Relaxed surfaces of InBrCl2 (C2/c)

Miller indices refer to the conventional cell with roughly a = 7.5 Å, b = 10.6 Å, c = 11.9 Å, beta = 108.2°. A slab's termination, or an adsorbate's site, needn't be the most stable one. Unless it was free, the lattice is the bulk crystal's, which may come from another functional.

A (110) slab (8 Br, 16 Cl and 8 In atoms), relaxed in r2SCAN+rVV10:
32
Lattice="6.5526 0 0 -1.9407 11.521 0 0 0 25.6606" pbc="T T F"
Br -0.251 1.493 6.561
Cl 4.065 4.153 7.803
Br 0.704 6.034 8.081
In 5.163 1.988 8.676
Cl 3.963 7.664 8.676
Cl 0.937 9.537 9.222
In 5.098 5.583 9.577
Cl 2.99 1.455 9.775
Cl 4.052 11.347 9.793
In 1.887 7.354 10.087
Cl -0.4 3.39 10.462
Cl 3.019 5.284 11.019
In 1.941 10.933 11.082
Br -0.286 6.909 11.567
Cl 2.876 8.748 11.983
Br -0.271 10.69 12.546
Br 4.883 0.831 13.114
Cl 1.736 2.773 13.678
Br 4.898 4.612 14.093
In 2.671 0.588 14.578
Cl 1.593 6.237 14.642
Cl 5.012 8.131 15.199
In 2.725 4.167 15.574
Cl 0.56 0.174 15.868
Cl 1.621 10.066 15.886
In -0.486 5.938 16.084
Cl 3.674 1.984 16.439
Cl 0.649 3.857 16.985
In -0.551 9.533 16.985
Br 3.908 5.487 17.579
Cl 0.547 7.368 17.858
Br -1.69 10.028 19.099

A (100) slab (12 Br, 24 Cl and 12 In atoms), relaxed in r2SCAN+rVV10:
48
Lattice="10.7681 0 0 0 11.6833 0 0 0 24.7721" pbc="T T F"
Cl 1.376 4.366 7.26
Cl 9.392 10.208 7.26
Br 3.629 1.423 7.419
Br 7.14 7.265 7.419
Cl 9.825 1.95 8.015
Cl 0.944 7.792 8.015
In 1.5 2.079 8.454
In 9.268 7.92 8.454
Br 6.774 0.073 9.316
Br 3.995 5.915 9.316
In 1.344 5.663 9.4
In 9.424 11.504 9.4
Cl 9.604 5.623 9.562
Cl 1.164 11.465 9.562
Cl 1.51 3.359 10.574
Cl 9.258 9.2 10.574
Cl 6.657 3.491 10.759
Cl 4.111 9.333 10.759
Br 9.361 1.103 11.736
Br 1.407 6.945 11.736
Cl 4.155 1.048 11.769
In 6.69 1.17 11.756
Cl 6.614 6.89 11.769
In 4.078 7.011 11.756
In 6.69 4.672 13.016
Br 9.361 4.739 13.036
Cl 4.155 4.794 13.003
In 4.078 10.514 13.016
Br 1.407 10.58 13.036
Cl 6.614 10.635 13.003
Cl 6.657 2.35 14.013
Cl 4.111 8.192 14.013
Cl 1.51 2.483 14.198
Cl 9.258 8.325 14.198
Cl 9.604 0.219 15.21
Cl 1.164 6.06 15.21
In 1.344 0.179 15.372
In 9.424 6.021 15.372
Br 6.774 5.768 15.456
Br 3.995 11.61 15.456
In 1.5 3.763 16.318
In 9.268 9.605 16.318
Cl 9.825 3.891 16.757
Cl 0.944 9.733 16.757
Br 3.629 4.419 17.353
Br 7.14 10.26 17.353
Cl 1.376 1.475 17.512
Cl 9.392 7.317 17.512

A (11-1) slab (8 Br, 16 Cl and 8 In atoms), relaxed in r2SCAN+rVV10:
32
Lattice="6.5526 0 0 2.3165 11.6644 0 0 0 25.5343" pbc="T T F"
Cl 7.441 10.714 6.667
Cl 5.163 8.199 7.737
Cl 1.641 6.283 8.22
Br 4.908 4.592 8.555
In 6.285 10.332 8.644
Cl 1.727 2.856 9.239
In 6.098 6.755 9.555
Br 4.946 0.945 9.745
Br 3.988 10.946 9.747
In 2.771 4.999 10.098
Cl 7.208 8.915 10.455
In 2.723 1.414 11.069
Br 3.957 7.165 11.093
Cl 7.216 5.479 11.439
Cl 3.692 3.574 12
Cl 0.655 1.696 12.502
Cl 3.602 0.061 13.033
Cl 2.882 9.848 13.534
Cl 5.911 7.942 14.095
Br 2.617 6.256 14.441
In 1.534 0.343 14.465
Cl 5.918 4.507 15.079
In 3.803 8.422 15.436
Br 5.863 0.813 15.79
Br 2.586 2.475 15.788
In 7.028 6.667 15.98
Cl 4.847 10.566 16.295
In 6.841 3.089 16.89
Br 8.219 8.83 16.979
Cl 4.933 7.138 17.315
Cl 1.411 5.223 17.797
Cl 5.685 2.707 18.867

A (20-1) slab (12 Br, 24 Cl and 12 In atoms), relaxed in r2SCAN+rVV10:
48
Lattice="10.7681 0 0 -5.3841 11.181 0 0 0 27.1405" pbc="T T F"
Cl 3.963 8.239 7.341
Br 1.678 5.516 8.404
Cl -4.484 10.719 8.457
Br 1.557 10.41 8.711
Cl 6.302 6.23 8.823
Cl 6.653 2.792 9.067
In 3.834 6.438 9.138
In 4.139 10.077 9.094
Br -1.436 4.77 10.632
Cl 4.206 0.815 10.758
In 6.732 0.942 10.792
In 6.669 4.636 10.798
Cl 3.928 8.281 10.839
Br 9.372 0.905 10.876
Cl 4.151 4.648 10.929
Cl -1.272 8.43 10.884
Cl 6.722 2.789 12.543
Br 6.782 6.545 12.633
In -1.31 6.565 12.601
In -1.318 10.28 12.62
Cl 1.227 10.348 12.589
Br -3.986 10.358 12.574
Cl 1.227 6.442 12.658
Cl 1.293 2.874 12.8
Cl -1.293 8.418 14.34
In 1.318 1.011 14.521
In 1.31 4.726 14.54
Br 3.986 4.746 14.508
Cl -1.227 4.849 14.482
Br 3.986 0.933 14.566
Cl 9.541 0.943 14.552
Cl 4.046 8.502 14.597
Cl 6.617 6.643 16.211
Cl 1.272 2.861 16.257
Cl 6.84 3.011 16.301
In 4.099 6.655 16.342
In 4.036 10.349 16.349
Br 1.396 10.386 16.264
Cl -4.206 10.476 16.382
Br 1.436 6.521 16.508
In 6.629 1.214 18.046
In 6.934 4.853 18.002
Cl 4.116 8.499 18.073
Cl 4.466 5.061 18.318
Br 9.211 0.881 18.43
Cl 4.485 0.572 18.684
Br -1.678 5.775 18.737
Cl 6.805 3.053 19.8

A (021) slab (12 Br, 24 Cl and 12 In atoms), relaxed in r2SCAN+rVV10:
48
Lattice="7.4694 0 0 0.3296 12.4054 0 0 0 27.4529" pbc="T T F"
Cl 5.719 11.926 5.95
Br 0.97 5.065 6.585
Br 2.451 10.845 7.318
Cl 4.561 4.508 7.454
In 4.645 12.346 7.959
In 2.563 5.97 8.213
Cl 4.269 7.755 8.5
Cl 6.218 1.523 8.759
Cl 2.777 1.715 8.755
Cl 0.913 7.818 8.992
In 4.65 3.262 9.621
In 2.689 9.485 9.559
Br 4.896 10.942 10.141
Cl 2.782 4.872 10.417
Br 6.591 4.861 10.482
Cl 1.076 11.11 10.65
Cl 2.892 8.46 11.895
Br 4.589 2.149 12.055
Br 6.573 8.378 12.216
Cl 0.892 2.083 12.275
In 6.553 3.747 12.913
In 1.133 9.986 12.914
Cl 0.871 5.384 13.673
Cl 2.926 11.617 13.691
Cl 4.873 5.462 13.761
Cl 6.928 11.694 13.78
In 0.916 0.926 14.54
In 6.666 7.093 14.538
Cl 6.578 2.591 15.178
Br 1.226 8.701 15.237
Br 2.88 2.525 15.398
Cl 4.907 8.619 15.558
Cl 6.723 5.969 16.803
Br 1.208 12.218 16.971
Cl 5.017 12.207 17.036
Br 2.903 6.137 17.312
In 2.819 1.411 17.832
In 5.11 7.594 17.894
Cl 6.886 9.261 18.461
Cl 4.692 2.958 18.698
Cl 1.252 3.151 18.694
Cl 3.53 9.324 18.953
In 5.236 11.109 19.24
In 3.154 4.733 19.493
Cl 2.909 0.165 19.999
Br 5.348 6.233 20.135
Br 6.829 12.014 20.868
Cl 2.08 5.153 21.503

A (010) slab (8 Br, 16 Cl and 8 In atoms), relaxed in r2SCAN+rVV10:
32
Lattice="7.4694 0 0 -3.4051 11.1761 0 0 0 27.7107" pbc="T T F"
Br 4.69 6.128 8.885
Br -2.328 10.637 8.885
Cl 4.53 2.567 9.632
Cl 1.237 3.021 9.632
In 2.747 0.898 9.965
In 3.02 4.69 9.965
Cl 1.148 6.462 10.006
Cl 1.214 10.302 10.006
Cl 2.797 0.861 12.438
Cl 2.97 4.727 12.438
Br 6.606 0.85 12.537
Br -0.839 4.738 12.537
In 1.119 6.544 12.507
Cl 2.927 8.319 12.522
Cl -0.565 8.445 12.522
In 1.242 10.22 12.507
In 6.557 0.956 15.204
Cl 0.895 2.731 15.189
Cl 4.872 2.857 15.189
In -0.79 4.632 15.204
Br 1.169 6.438 15.174
Br 1.193 10.326 15.174
Cl 4.829 6.449 15.273
Cl -2.467 10.315 15.273
Cl 6.585 0.874 17.704
Cl -0.818 4.714 17.704
In 4.779 6.486 17.746
In -2.417 10.278 17.746
Cl -0.907 8.155 18.079
Cl 3.269 8.609 18.079
Br 2.658 0.54 18.826
Br 3.109 5.049 18.826

A (121) slab (24 Br, 48 Cl and 24 In atoms), relaxed in r2SCAN+rVV10 with the first 48 atoms held:
96
Lattice="15.5936 0 0 -5.1757 15.1851 0 0 0 29.4806" pbc="T T F"
Cl 3.84 2.792 12.728
Cl 14.358 2.932 12.722
In 1.302 2.875 12.826
Cl -1.352 6.546 12.771
Br 3.824 6.701 12.82
In 11.703 10.472 12.831
Cl -1.352 10.577 12.775
Br -1.203 14.275 12.801
Br 9.017 2.841 12.883
Cl 9.166 6.539 12.91
In 11.704 6.643 12.853
Br 3.989 10.415 12.864
Cl 9.165 10.569 12.914
In 6.511 14.241 12.859
Cl 9.049 14.184 12.963
Cl 3.973 14.323 12.956
Cl -3.94 12.272 14.627
Cl 6.578 12.412 14.62
Cl 11.637 0.841 14.669
Br 1.22 0.996 14.718
In 9.099 4.767 14.729
Cl 11.637 4.872 14.673
Br 11.786 8.569 14.699
In 9.116 12.355 14.724
Cl 6.561 0.833 14.808
In 9.099 0.938 14.751
Br 1.385 4.71 14.762
Cl 6.561 4.864 14.812
In 3.907 8.536 14.757
Br 1.237 12.321 14.781
Cl 6.444 8.479 14.861
Cl 1.368 8.618 14.854
Cl 9.049 6.567 16.525
Cl 3.973 6.706 16.518
Br 9.181 2.864 16.597
In 6.511 6.649 16.622
Cl 3.857 10.321 16.567
In 1.319 10.418 16.65
Br 9.033 10.475 16.616
In 1.319 14.247 16.627
Cl 3.857 14.352 16.571
In 1.302 2.831 16.655
Br -1.368 6.616 16.679
Cl -1.219 10.313 16.706
Br 9.198 14.19 16.661
Cl -1.219 14.344 16.71
Cl 3.84 2.774 16.759
Cl 14.358 2.913 16.752
Br 1.436 10.623 6.659
Br 6.148 4.778 6.977
Cl 7.734 1.442 7.575
Cl 8.041 7.947 7.665
Br -1.267 4.94 8.576
In 6.371 2.845 8.816
In 6.495 6.686 8.839
Cl 3.904 2.734 9.036
Cl 4.029 6.859 9.025
In 1.396 10.528 9.104
Br -1.422 14.259 9.076
Cl -1.191 10.541 9.228
Cl 3.975 10.493 9.314
Br 6.499 14.221 10.401
Br 7.12 4.74 10.508
Cl 1.439 8.56 10.622
Cl 6.379 1.198 10.844
Cl 1.275 12.342 10.794
In 3.893 0.991 10.931
Cl 6.504 8.346 10.852
In 4.013 8.584 10.927
In -1.305 12.352 10.944
Cl 1.353 1.115 11.005
In -1.298 4.771 11.021
Br 11.585 8.532 10.982
Cl -3.842 12.228 11.016
Cl 1.267 4.732 11.147
Cl 11.737 4.808 11.136
Cl 6.453 0.9 18.344
Cl 1.347 0.958 18.323
In 3.905 0.928 18.462
In -1.314 4.771 18.514
Cl 1.266 8.689 18.481
Br 1.419 12.358 18.499
Cl 1.174 4.498 18.6
In -1.268 8.593 18.57
Cl 11.753 8.597 18.608
In 8.941 12.244 18.553
Br 6.509 6.652 19.079
Cl -4.246 12.516 19.245
Cl 12.431 3.818 19.544
Cl 7.047 13.192 19.491
Cl 9.014 10.23 20.127
Cl -1.488 10.47 20.222
Br -1.105 6.723 20.411
In 11.531 10.284 20.427
Br 3.866 0.764 20.91
Br 11.562 9.903 22.844

A (111) slab (12 Br, 24 Cl and 12 In atoms), relaxed in r2SCAN+rVV10 with the first 28 atoms held:
48
Lattice="6.5526 0 0 0.3546 14.3089 0 0 0 30.9794" pbc="T T F"
In 4.998 3.584 11.845
Br 1.977 10.683 11.801
Cl 5.927 1.221 11.926
Cl 4.032 5.932 11.964
Cl 2.921 2.612 12.939
Cl 5.17 12.21 12.901
In 3.85 0.248 13.02
Br 0.673 7.459 13.063
Cl 6.008 4.076 14.126
In 5.06 6.431 14.236
Br 1.988 13.687 14.222
Cl 3.944 8.713 14.256
Br 4.92 0.622 15.437
Cl 2.964 5.596 15.403
In 1.847 7.878 15.423
Cl 0.899 10.233 15.532
Br 6.235 6.85 16.595
In 3.057 14.06 16.639
Cl 3.986 11.697 16.72
Cl 1.737 2.099 16.757
Cl 2.875 8.377 17.695
Cl 0.981 13.088 17.732
In 1.909 10.725 17.813
Br 4.93 3.626 17.857
Cl 3.713 0.243 18.92
In 2.764 2.598 19.029
Cl 1.648 4.881 19.05
Br 6.245 9.854 19.016
Cl 0.939 8.278 8.278
Br 2.955 11.372 8.268
Cl 6.229 12.451 9.306
In 0.83 10.242 9.503
Br 5.934 3.969 9.607
In 4.152 11.727 10.603
Cl 5.214 9.468 10.673
Cl 3.221 14.081 10.737
Cl 0.7 1.765 20.225
In 6.115 4.032 20.227
Br 2.917 11.045 20.24
Cl 5.101 6.41 20.284
Br 3.966 3.002 21.398
In 0.596 10.3 21.432
Cl 1.579 8.092 22.158
Cl 0.618 4.686 22.418
Cl 5.027 9.287 22.421
In 5.918 6.922 22.573
Cl 0.379 12.302 22.584
Br 4.637 6.311 24.576

A (11-2) slab (12 Br, 24 Cl and 12 In atoms), relaxed in r2SCAN+rVV10:
48
Lattice="6.5526 0 0 0.0212 14.6532 0 0 0 27.395" pbc="T T F"
Br 0.477 4.505 5.634
Cl 1.585 8.283 7.133
In 0.58 6.208 7.363
Cl 3.415 12.955 7.411
Cl 1.894 1.525 7.68
Br 0.202 11.792 8.169
Cl 4.88 6.58 8.387
In 1.422 14.09 8.578
Br 5.65 0.334 9.636
Cl 1.335 5.304 9.561
In 4.607 12.571 9.585
Cl 3.637 10.234 9.684
In 5.796 6.2 10.746
Cl 2.511 13.54 10.743
Cl 4.815 3.868 10.786
Br 0.302 8.651 10.814
Br 3.591 7.215 11.845
Cl 5.65 12.002 11.837
In 4.651 9.667 11.934
Cl 1.284 2.298 12.061
Cl 0.239 5.636 13.009
Br 4.571 0.917 13.094
In 5.752 3.312 13.086
Cl 2.578 10.532 13.136
In 2.408 1.882 14.309
Br 3.589 4.276 14.301
Cl 5.603 9.314 14.259
Cl 1.389 14.211 14.386
Cl 0.323 2.895 15.334
In 3.53 10.18 15.461
Cl 2.531 7.844 15.558
Br 4.59 12.632 15.55
Cl 3.345 1.326 16.609
Br 1.327 11.195 16.581
In 2.385 13.647 16.649
Cl 5.67 6.306 16.652
Cl 4.544 9.612 17.711
Br 2.51 4.859 17.759
In 3.574 7.275 17.81
Cl 0.293 14.543 17.834
In 0.206 5.757 18.817
Cl 3.301 13.267 19.008
Br 1.426 8.055 19.226
Cl 6.266 3.668 19.715
Cl 4.766 6.891 19.984
In 1.049 13.639 20.032
Cl 0.044 11.563 20.262
Br 1.13 0.688 21.761

A (001) slab (4 Br, 8 Cl and 4 In atoms), relaxed in r2SCAN+rVV10:
16
Lattice="6.5526 0 0 -2.2953 6.1374 0 0 0 23.7972" pbc="T T F"
Cl 2.548 3.825 5.898
Br 5.991 1.499 6.787
In 4.029 2.832 7.353
Cl 2.751 1.612 9.127
Cl 4.662 4.525 9.087
Br 5.909 1.526 10.986
In 3.736 3.077 10.971
Cl 1.641 4.501 11.062
Cl 2.617 1.637 12.735
In 0.522 3.061 12.826
Br -1.651 4.612 12.811
Cl -0.405 1.613 14.71
Cl 1.506 4.526 14.671
In 0.228 3.305 16.444
Br -1.733 4.638 17.01
Cl 1.709 2.312 17.899

A (20-1) slab (12 Br, 24 Cl and 12 In atoms), relaxed in r2SCAN+rVV10:
48
Lattice="10.7681 0 0 -5.3841 11.181 0 0 0 25.635" pbc="T T F"
Cl 5.528 10.013 6.017
Br 1.57 10.238 7.136
Cl 6.751 2.735 7.425
In 4.084 9.937 7.814
Br -1.625 4.91 8.796
Cl 4.348 4.873 8.776
Cl 4.248 0.847 9.143
In 6.777 0.898 9.103
Br 9.477 0.986 9.167
Cl -1.288 8.491 9.217
In 6.584 4.525 9.311
Cl 4.106 8.242 9.385
Cl 1.207 6.397 10.812
In -1.309 6.587 10.893
Cl 1.296 10.341 10.922
Cl 6.795 2.689 10.958
Br 6.813 6.543 11.047
Br -3.937 10.337 10.989
In -1.26 10.301 10.995
Cl 1.374 2.814 11.094
In 1.366 4.74 12.734
Cl -1.176 4.79 12.686
Br 4.038 4.83 12.683
Cl -1.206 8.402 12.666
In 1.366 1.016 12.901
Cl 9.592 0.966 12.949
Br 4.038 0.925 12.952
Cl 4.178 8.534 12.969
Cl 1.374 2.941 14.541
Br 1.447 6.6 14.646
In 4.125 6.635 14.639
Br 1.429 10.394 14.588
Cl 6.795 3.067 14.677
Cl 6.68 6.596 14.713
In 4.075 10.35 14.742
Cl -4.177 10.54 14.823
In 6.584 1.231 16.324
Cl -1.278 8.694 16.25
Cl 4.096 8.445 16.418
Br -1.291 4.77 16.468
Cl 4.248 4.909 16.492
In 6.777 4.858 16.532
Br 9.144 0.846 16.839
Cl 4.348 0.882 16.859
In -1.3 7 17.82
Cl 6.751 3.02 18.209
Br 6.954 6.698 18.499
Cl 0.144 6.923 19.618

A (021) slab (12 Br, 24 Cl and 12 In atoms), relaxed in r2SCAN+rVV10:
48
Lattice="7.4694 0 0 0.3296 12.4054 0 0 0 28.9024" pbc="T T F"
Cl 4.293 2.364 6.351
Cl 2.564 8.279 6.477
In 3.13 9.685 8.209
In 4.298 3.617 8.283
Br 5.057 11.183 8.279
Br 6.599 4.798 8.704
Cl 2.663 5.178 8.799
Cl 1.149 11.038 8.889
Br 4.666 2.089 10.377
Cl 2.928 8.436 10.361
Br 6.618 8.352 10.471
Cl 0.942 2.109 10.556
In 6.611 3.767 11.189
In 1.1 9.997 11.217
Cl 0.886 5.409 12.011
Cl 4.903 5.455 12.025
Cl 2.911 11.615 11.976
Cl 6.911 11.733 12.018
In 0.917 0.932 12.814
In 6.661 7.105 12.837
Cl 6.602 2.612 13.46
Br 1.148 8.766 13.58
Br 2.893 2.506 13.661
Cl 4.871 8.663 13.739
Cl 6.662 6.079 15.164
Br 1.171 12.236 15.241
Br 2.916 5.976 15.322
Cl 4.932 12.13 15.442
In 2.817 1.405 16.088
In 4.873 7.637 16.066
Cl 4.622 3.009 16.885
Cl 1.153 3.128 16.927
Cl 3.178 9.333 16.891
Cl 6.631 9.287 16.877
In 2.965 4.745 17.685
In 4.923 10.975 17.713
Cl 2.793 0.228 18.347
Br 4.916 6.391 18.431
Br 6.538 0.248 18.525
Cl 1.137 6.306 18.542
Cl 2.915 3.705 20.013
Cl 1.401 9.565 20.103
Br 4.935 9.945 20.199
Br 6.477 3.559 20.624
In 7.236 11.125 20.619
In 0.934 5.057 20.694
Cl 1.501 6.463 22.425
Cl 7.24 12.378 22.551

A (111) slab (12 Br, 24 Cl and 12 In atoms), relaxed in r2SCAN+rVV10:
48
Lattice="6.5526 0 0 0.3546 14.3089 0 0 0 27.7834" pbc="T T F"
Cl 6.414 5.021 5.72
Cl 0.744 1.347 7.202
In 6.38 3.465 7.415
Br 2.833 11.288 7.378
Cl 1.033 8.059 7.72
Br 3.964 3.197 8.418
Cl 6.145 12.335 8.352
In 0.762 10.149 8.698
Br 0.668 4.512 9.67
In 4.066 11.697 9.681
Cl 5.104 9.419 9.796
Cl 3.191 14.065 9.804
In 4.996 3.598 10.879
Cl 5.93 1.246 10.968
Cl 4.029 5.93 11.013
Br 1.91 10.701 10.971
Cl 5.173 12.234 11.924
Cl 2.924 2.621 11.97
In 3.852 0.257 12.071
Br 0.672 7.455 12.128
Cl 6.012 4.082 13.162
In 5.057 6.431 13.29
Cl 3.941 8.712 13.327
Br 1.991 13.696 13.294
Br 4.916 0.613 14.489
Cl 2.966 5.597 14.456
In 1.85 7.878 14.493
Cl 0.895 10.227 14.621
Br 6.235 6.854 15.655
In 3.055 14.051 15.713
Cl 3.983 11.688 15.814
Cl 1.734 2.075 15.859
Br 4.997 3.608 16.812
Cl 2.878 8.379 16.771
Cl 0.977 13.063 16.816
In 1.912 10.711 16.904
Cl 3.716 0.244 17.979
Cl 1.803 4.89 17.987
In 2.841 2.612 18.102
Br 6.239 9.797 18.113
In 6.145 4.16 19.086
Cl 0.762 1.974 19.431
Br 2.943 11.112 19.366
Cl 5.874 6.25 20.063
Br 4.074 3.021 20.405
In 0.527 10.844 20.368
Cl 6.163 12.962 20.582
Cl 0.493 9.288 22.064

A (010) slab (8 Br, 16 Cl and 8 In atoms), relaxed in r2SCAN+rVV10 with the first 16 atoms held:
32
Lattice="7.4694 0 0 -3.4051 11.1761 0 0 0 22.6831" pbc="T T F"
In 6.564 0.936 10.015
Cl 0.882 2.744 10.025
Cl 4.885 2.844 10.025
In -0.797 4.652 10.015
Br 1.172 6.453 9.951
Br 1.19 10.311 9.951
Cl 4.878 6.447 10.129
Cl -2.517 10.317 10.129
Cl 6.581 0.859 12.554
Cl -0.814 4.729 12.554
Br 2.874 0.865 12.732
Br 2.892 4.723 12.732
In 4.861 6.524 12.668
Cl -0.821 8.332 12.658
Cl 3.182 8.432 12.658
In -2.499 10.24 12.668
Cl 3.198 0.53 6.203
Cl 2.569 5.058 6.203
Cl -0.488 8.319 7.031
Cl 2.85 8.446 7.031
In 1.125 6.484 7.332
In 1.236 10.28 7.332
Br 6.71 0.836 7.371
Br -0.944 4.752 7.371
Br 5.008 6.424 15.312
Br -2.646 10.34 15.312
In 2.828 0.896 15.351
In 2.939 4.692 15.351
Cl 1.214 2.731 15.652
Cl 4.553 2.857 15.652
Cl 1.496 6.118 16.48
Cl 0.866 10.646 16.48

A (110) slab (12 Br, 24 Cl and 12 In atoms), relaxed in r2SCAN+rVV10 with the first 20 atoms held:
48
Lattice="6.5526 0 0 -1.9407 11.521 0 0 0 31.6143" pbc="T T F"
Cl 2.875 8.81 11.951
Br -0.308 10.703 12.537
Br 4.92 0.818 13.124
Cl 1.737 2.711 13.71
Br 4.93 4.557 14.075
In 2.702 0.527 14.579
Cl 1.648 6.194 14.637
Cl 5.156 8.107 15.165
In 2.764 4.11 15.568
Cl 1.691 9.933 15.636
Cl 0.626 0.098 15.978
In -0.448 5.92 16.046
Cl 3.713 1.923 16.449
Cl 0.668 3.836 16.977
In -0.386 9.503 17.035
Br 3.939 5.473 17.539
Cl 0.579 7.319 17.904
Br 3.95 9.212 18.491
Br 0.683 10.849 19.077
Cl 5.994 1.221 19.664
Br 6.275 1.566 6.557
Cl 4.03 4.2 7.82
Br 0.676 6.074 8.087
In 5.139 2.04 8.68
Cl 3.941 7.704 8.673
Cl 0.905 9.585 9.215
In 5.073 5.63 9.591
Cl 2.969 1.513 9.802
Cl 4.021 11.393 9.77
In 1.862 7.404 10.081
Cl -0.424 3.436 10.473
Cl 2.997 5.34 11.035
In 1.913 10.982 11.077
Br -0.3 6.951 11.578
Br 2.617 3.079 20.036
In -1.538 10.57 20.538
Cl -0.681 4.69 20.579
Cl 2.741 6.595 21.141
In 0.454 2.626 21.533
Cl -0.652 8.518 21.812
Cl 2.907 10.158 21.844
In 3.796 4.401 22.023
Cl 1.411 0.445 22.399
Cl 4.928 2.326 22.942
In 3.73 7.99 22.935
Br 1.64 3.957 23.527
Cl 4.839 5.83 23.794
Br 2.594 8.464 25.058
